Relaxed structures: Fm-3m Ar(111) on P42/nmc HfO2(101)

2 cells of Ar(111) on 1 of HfO2(101), with [10-1] along [010]; the film is strained by −1.2% and −2.6% in the plane and +1.8% along its normal. The learned potential PET-MAD placed the film on the substrate, for up to three pairs of terminations. DFT then relaxed up to 6 Å on each side of the interface, with the rest of the substrate held and the rest of the film rigid, and the same atoms of each slab alone.

The interface (Ar14Hf14O28), relaxed in r2SCAN+rVV10:
56
Lattice="3.5642 0 0 0 6.265 0 0 0 56" pbc="T T F"
O 1.766 5.683 7.386
O 0 2.238 7.59
Hf 1.776 1.302 8.221
Hf 0.012 4.524 8.317
O 1.786 3.644 8.902
O 3.558 0.114 9.146
O 1.778 1.509 10.288
O 0.002 4.261 10.551
Hf 1.781 3.38 11.146
Hf 0.001 0.277 11.191
O 1.782 5.679 11.774
O 0 2.149 12.041
O 1.782 3.565 13.231
O 0 0.022 13.515
Hf 0 2.3 14.106
Hf 1.782 5.433 14.106
O 1.782 1.446 14.697
O 0 4.168 14.981
O 1.782 5.593 16.162
O 0 2.05 16.446
Hf 1.782 1.196 17.037
Hf 0 4.328 17.037
O 1.782 3.474 17.628
O 0 6.196 17.912
O 1.782 1.356 19.093
O 0 4.077 19.378
Hf 0 0.091 19.968
Hf 1.782 3.223 19.968
O 1.782 5.502 20.559
O 0 1.959 20.843
O 1.779 3.373 22.037
O 0.001 6.118 22.308
Hf 0.005 2.143 22.93
Hf 1.784 5.249 22.89
O 1.787 1.261 23.533
O 3.557 4.021 23.782
O 1.771 5.405 24.936
O 0.006 1.896 25.174
Hf 1.798 1.011 25.759
Hf 3.562 4.225 25.851
O 1.782 3.283 26.486
O 3.544 6.11 26.679
Ar 1.776 1.077 29.469
Ar 3.555 4.192 29.584
Ar 0.774 2.568 32.799
Ar 2.538 5.707 32.806
Ar 2.698 1.751 35.923
Ar 0.916 4.883 35.923
Ar 0.916 2.795 38.965
Ar 2.698 5.928 38.965
Ar 0.916 0.707 42.006
Ar 2.698 3.839 42.006
Ar 2.706 1.754 45.18
Ar 0.924 4.887 45.18
Ar 0.918 2.812 48.309
Ar 2.7 5.945 48.309

The strained slab of Fm-3m Ar(111) alone (Ar14), relaxed in r2SCAN+rVV10:
14
Lattice="3.5642 0 0 0 6.265 0 0 0 32" pbc="T T F"
Ar 2.184 1.343 6.545
Ar 0.407 4.477 6.537
Ar 0.408 2.379 9.656
Ar 2.194 5.514 9.661
Ar 3.005 1.934 13.077
Ar 1.223 5.066 13.077
Ar 1.223 2.978 16.118
Ar 3.005 6.11 16.118
Ar 1.223 0.889 19.16
Ar 3.005 4.022 19.16
Ar 3.013 1.937 22.333
Ar 1.231 5.07 22.333
Ar 1.224 2.995 25.462
Ar 3.007 6.128 25.462
